Relaxed structures from a DFT study of CF3CHO adsorbed on Ir(211)

They can include metastable forms and reference structures, such as a clean host or a free molecule. Learned potentials proposed many of the starting structures, and made any amorphous part.

A slab (C2F3HIr72O), relaxed in rev-vdW-DF2 with the first 36 atoms held:
79
Lattice="10.5678 0 0 -2.1136 10.3543 0 0 0 25" pbc="T T F"
Ir 9.511 0.863 6
Ir 7.397 2.589 6
Ir 5.284 4.314 6
Ir 3.17 6.04 6
Ir 1.057 7.766 6
Ir -1.057 9.492 6
Ir 3.523 0 6.788
Ir 1.409 1.726 6.788
Ir -0.705 3.451 6.788
Ir 7.75 5.177 6.788
Ir 5.636 6.903 6.788
Ir 3.523 8.629 6.788
Ir 5.988 0.863 7.575
Ir 3.875 2.589 7.575
Ir 1.761 4.314 7.575
Ir -0.352 6.04 7.575
Ir 8.102 7.766 7.575
Ir 5.988 9.492 7.575
Ir 0 0 8.363
Ir 8.454 1.726 8.363
Ir 6.341 3.451 8.363
Ir 4.227 5.177 8.363
Ir 2.114 6.903 8.363
Ir 0 8.629 8.363
Ir 2.466 0.863 9.151
Ir 0.352 2.589 9.151
Ir 8.806 4.314 9.151
Ir 6.693 6.04 9.151
Ir 4.579 7.766 9.151
Ir 2.466 9.492 9.151
Ir 7.045 0 9.938
Ir 4.932 1.726 9.938
Ir 2.818 3.451 9.938
Ir 0.705 5.177 9.938
Ir -1.409 6.903 9.938
Ir 7.045 8.629 9.938
Ir 9.495 0.844 10.719
Ir 7.386 2.569 10.719
Ir 5.27 4.295 10.717
Ir 3.147 6.02 10.719
Ir 1.042 7.746 10.718
Ir -1.071 9.473 10.721
Ir 1.388 1.7 11.453
Ir 9.849 3.426 11.456
Ir 7.73 5.15 11.455
Ir 5.61 6.873 11.46
Ir 3.5 8.606 11.455
Ir 1.394 10.33 11.453
Ir 5.994 0.878 12.259
Ir 3.881 2.599 12.254
Ir 1.787 4.307 12.292
Ir -0.343 6.042 12.256
Ir 8.107 7.773 12.254
Ir 5.989 9.5 12.26
Ir -0.002 0.006 13.148
Ir 8.456 1.729 13.144
Ir 6.335 3.445 13.142
Ir 4.227 5.178 13.123
Ir 2.115 6.904 13.146
Ir 0.004 8.633 13.149
Ir 2.445 0.837 13.765
Ir 0.352 2.591 13.78
Ir 8.787 4.299 13.773
Ir 6.689 6.031 13.771
Ir 4.569 7.754 13.777
Ir 2.46 9.473 13.78
Ir 0.618 5.13 14.503
Ir 9.101 6.832 14.499
Ir 6.986 8.554 14.5
Ir 4.883 10.278 14.503
Ir 4.858 1.644 14.55
Ir 2.771 3.377 14.571
C 4.563 2.511 16.444
O 3.551 3.456 16.368
F 6.263 4.206 16.592
H 4.225 1.609 17.001
F 6.775 2.178 17.249
C 5.772 3.09 17.177
F 5.44 3.423 18.451

A slab (C2F3HIr72O), relaxed in rev-vdW-DF2 with the first 36 atoms held:
79
Lattice="10.5678 0 0 -2.1136 10.3543 0 0 0 25" pbc="T T F"
Ir 9.511 0.863 6
Ir 7.397 2.589 6
Ir 5.284 4.314 6
Ir 3.17 6.04 6
Ir 1.057 7.766 6
Ir -1.057 9.492 6
Ir 3.523 0 6.788
Ir 1.409 1.726 6.788
Ir -0.705 3.451 6.788
Ir 7.75 5.177 6.788
Ir 5.636 6.903 6.788
Ir 3.523 8.629 6.788
Ir 5.988 0.863 7.575
Ir 3.875 2.589 7.575
Ir 1.761 4.314 7.575
Ir -0.352 6.04 7.575
Ir 8.102 7.766 7.575
Ir 5.988 9.492 7.575
Ir 0 0 8.363
Ir 8.454 1.726 8.363
Ir 6.341 3.451 8.363
Ir 4.227 5.177 8.363
Ir 2.114 6.903 8.363
Ir 0 8.629 8.363
Ir 2.466 0.863 9.151
Ir 0.352 2.589 9.151
Ir 8.806 4.314 9.151
Ir 6.693 6.04 9.151
Ir 4.579 7.766 9.151
Ir 2.466 9.492 9.151
Ir 7.045 0 9.938
Ir 4.932 1.726 9.938
Ir 2.818 3.451 9.938
Ir 0.705 5.177 9.938
Ir -1.409 6.903 9.938
Ir 7.045 8.629 9.938
Ir 9.488 0.843 10.72
Ir 7.383 2.569 10.718
Ir 5.269 4.295 10.722
Ir 3.154 6.021 10.72
Ir 1.046 7.746 10.719
Ir -1.071 9.471 10.715
Ir 1.382 1.695 11.461
Ir 9.841 3.429 11.456
Ir 7.735 5.152 11.453
Ir 5.615 6.877 11.454
Ir 3.508 8.603 11.457
Ir 1.39 10.327 11.455
Ir 8.108 7.777 12.248
Ir 5.997 0.864 12.256
Ir 3.88 2.597 12.254
Ir 1.761 4.323 12.262
Ir -0.345 6.054 12.257
Ir 6.013 9.485 12.291
Ir 0 0.002 13.119
Ir 8.456 1.726 13.146
Ir 6.343 3.456 13.149
Ir 4.226 5.184 13.148
Ir 2.115 6.906 13.144
Ir -0.004 8.625 13.14
Ir 2.463 0.854 13.775
Ir 0.342 2.578 13.778
Ir 8.798 4.297 13.78
Ir 6.677 6.015 13.765
Ir 4.582 7.769 13.781
Ir 2.445 9.476 13.775
Ir 4.874 1.656 14.5
Ir 2.758 3.376 14.501
Ir 0.652 5.102 14.502
Ir 9.081 6.824 14.546
Ir 4.844 10.308 14.504
Ir 7 8.546 14.574
O 7.822 8.693 16.337
C 8.917 7.827 16.389
H -0.715 8.4 16.536
F 7.663 6.059 17.426
C 8.75 6.853 17.558
F -0.725 6.055 17.676
F 8.617 7.524 18.727

A slab (C2F3HIr72O), relaxed in rev-vdW-DF2 with the first 36 atoms held:
79
Lattice="10.5678 0 0 -2.1136 10.3543 0 0 0 25" pbc="T T F"
Ir 9.511 0.863 6
Ir 7.397 2.589 6
Ir 5.284 4.314 6
Ir 3.17 6.04 6
Ir 1.057 7.766 6
Ir -1.057 9.492 6
Ir 3.523 0 6.788
Ir 1.409 1.726 6.788
Ir -0.705 3.451 6.788
Ir 7.75 5.177 6.788
Ir 5.636 6.903 6.788
Ir 3.523 8.629 6.788
Ir 5.988 0.863 7.575
Ir 3.875 2.589 7.575
Ir 1.761 4.314 7.575
Ir -0.352 6.04 7.575
Ir 8.102 7.766 7.575
Ir 5.988 9.492 7.575
Ir 0 0 8.363
Ir 8.454 1.726 8.363
Ir 6.341 3.451 8.363
Ir 4.227 5.177 8.363
Ir 2.114 6.903 8.363
Ir 0 8.629 8.363
Ir 2.466 0.863 9.151
Ir 0.352 2.589 9.151
Ir 8.806 4.314 9.151
Ir 6.693 6.04 9.151
Ir 4.579 7.766 9.151
Ir 2.466 9.492 9.151
Ir 7.045 0 9.938
Ir 4.932 1.726 9.938
Ir 2.818 3.451 9.938
Ir 0.705 5.177 9.938
Ir -1.409 6.903 9.938
Ir 7.045 8.629 9.938
Ir 9.496 0.843 10.718
Ir 7.383 2.57 10.722
Ir 5.267 4.295 10.72
Ir 3.16 6.02 10.719
Ir 1.043 7.745 10.715
Ir -1.08 9.472 10.72
Ir 1.387 1.703 11.456
Ir 9.848 3.427 11.453
Ir 7.728 5.151 11.454
Ir 5.621 6.878 11.457
Ir 3.503 8.601 11.456
Ir 1.382 10.324 11.461
Ir -0.346 6.052 12.249
Ir 5.993 0.871 12.254
Ir 3.874 2.598 12.262
Ir 1.768 4.329 12.257
Ir 8.127 7.76 12.291
Ir 5.997 9.493 12.256
Ir 0.001 0.001 13.146
Ir 8.457 1.73 13.149
Ir 6.339 3.458 13.148
Ir 4.228 5.18 13.144
Ir 2.11 6.899 13.14
Ir 0 8.631 13.119
Ir 2.455 0.852 13.778
Ir 0.344 2.572 13.78
Ir 8.791 4.289 13.765
Ir 6.696 6.043 13.781
Ir 4.559 7.75 13.776
Ir 2.463 9.482 13.775
Ir 4.872 1.651 14.501
Ir 2.765 3.376 14.502
Ir 0.627 5.098 14.546
Ir 6.958 8.582 14.504
Ir 4.874 10.284 14.5
Ir 9.114 6.821 14.574
O -0.633 6.967 16.337
C 0.463 6.102 16.388
H 1.398 6.676 16.535
F -0.786 4.332 17.426
C 0.298 5.129 17.559
F 1.393 4.335 17.678
F 0.162 5.801 18.727

A slab (C2F3HIr72O), relaxed in rev-vdW-DF2 with the first 36 atoms held:
79
Lattice="10.5678 0 0 -2.1136 10.3543 0 0 0 25" pbc="T T F"
Ir 9.511 0.863 6
Ir 7.397 2.589 6
Ir 5.284 4.314 6
Ir 3.17 6.04 6
Ir 1.057 7.766 6
Ir -1.057 9.492 6
Ir 3.523 0 6.788
Ir 1.409 1.726 6.788
Ir -0.705 3.451 6.788
Ir 7.75 5.177 6.788
Ir 5.636 6.903 6.788
Ir 3.523 8.629 6.788
Ir 5.988 0.863 7.575
Ir 3.875 2.589 7.575
Ir 1.761 4.314 7.575
Ir -0.352 6.04 7.575
Ir 8.102 7.766 7.575
Ir 5.988 9.492 7.575
Ir 0 0 8.363
Ir 8.454 1.726 8.363
Ir 6.341 3.451 8.363
Ir 4.227 5.177 8.363
Ir 2.114 6.903 8.363
Ir 0 8.629 8.363
Ir 2.466 0.863 9.151
Ir 0.352 2.589 9.151
Ir 8.806 4.314 9.151
Ir 6.693 6.04 9.151
Ir 4.579 7.766 9.151
Ir 2.466 9.492 9.151
Ir 7.045 0 9.938
Ir 4.932 1.726 9.938
Ir 2.818 3.451 9.938
Ir 0.705 5.177 9.938
Ir -1.409 6.903 9.938
Ir 7.045 8.629 9.938
Ir 9.494 0.842 10.717
Ir 7.387 2.563 10.719
Ir 5.27 4.297 10.716
Ir 3.149 6.019 10.713
Ir 1.043 7.745 10.718
Ir -1.071 9.472 10.717
Ir 1.393 1.702 11.454
Ir 9.847 3.425 11.453
Ir 7.732 5.153 11.455
Ir 5.615 6.877 11.455
Ir 3.502 8.608 11.455
Ir 1.391 10.332 11.458
Ir 5.97 0.881 12.287
Ir 3.88 2.595 12.261
Ir 1.79 4.301 12.289
Ir -0.34 6.045 12.257
Ir 8.113 7.772 12.258
Ir 5.988 9.504 12.262
Ir 8.457 1.73 13.147
Ir 6.346 3.459 13.112
Ir 4.233 5.177 13.128
Ir 2.118 6.901 13.137
Ir 0.004 0.001 13.151
Ir 0.007 8.631 13.152
Ir 2.441 0.839 13.766
Ir 0.337 2.567 13.771
Ir 8.792 4.306 13.773
Ir 6.692 6.035 13.777
Ir 4.576 7.743 13.775
Ir 2.459 9.463 13.768
Ir 0.634 5.098 14.499
Ir 9.113 6.824 14.503
Ir 6.987 8.563 14.499
Ir 4.891 10.254 14.502
Ir 4.955 1.642 14.579
Ir 2.707 3.453 14.564
O 4.131 2.974 16.068
C 4.301 1.692 16.547
H 3.393 1.119 16.78
F 6.458 2.304 17.382
C 5.339 1.603 17.653
F 5.685 0.306 17.851
F 4.836 2.072 18.823
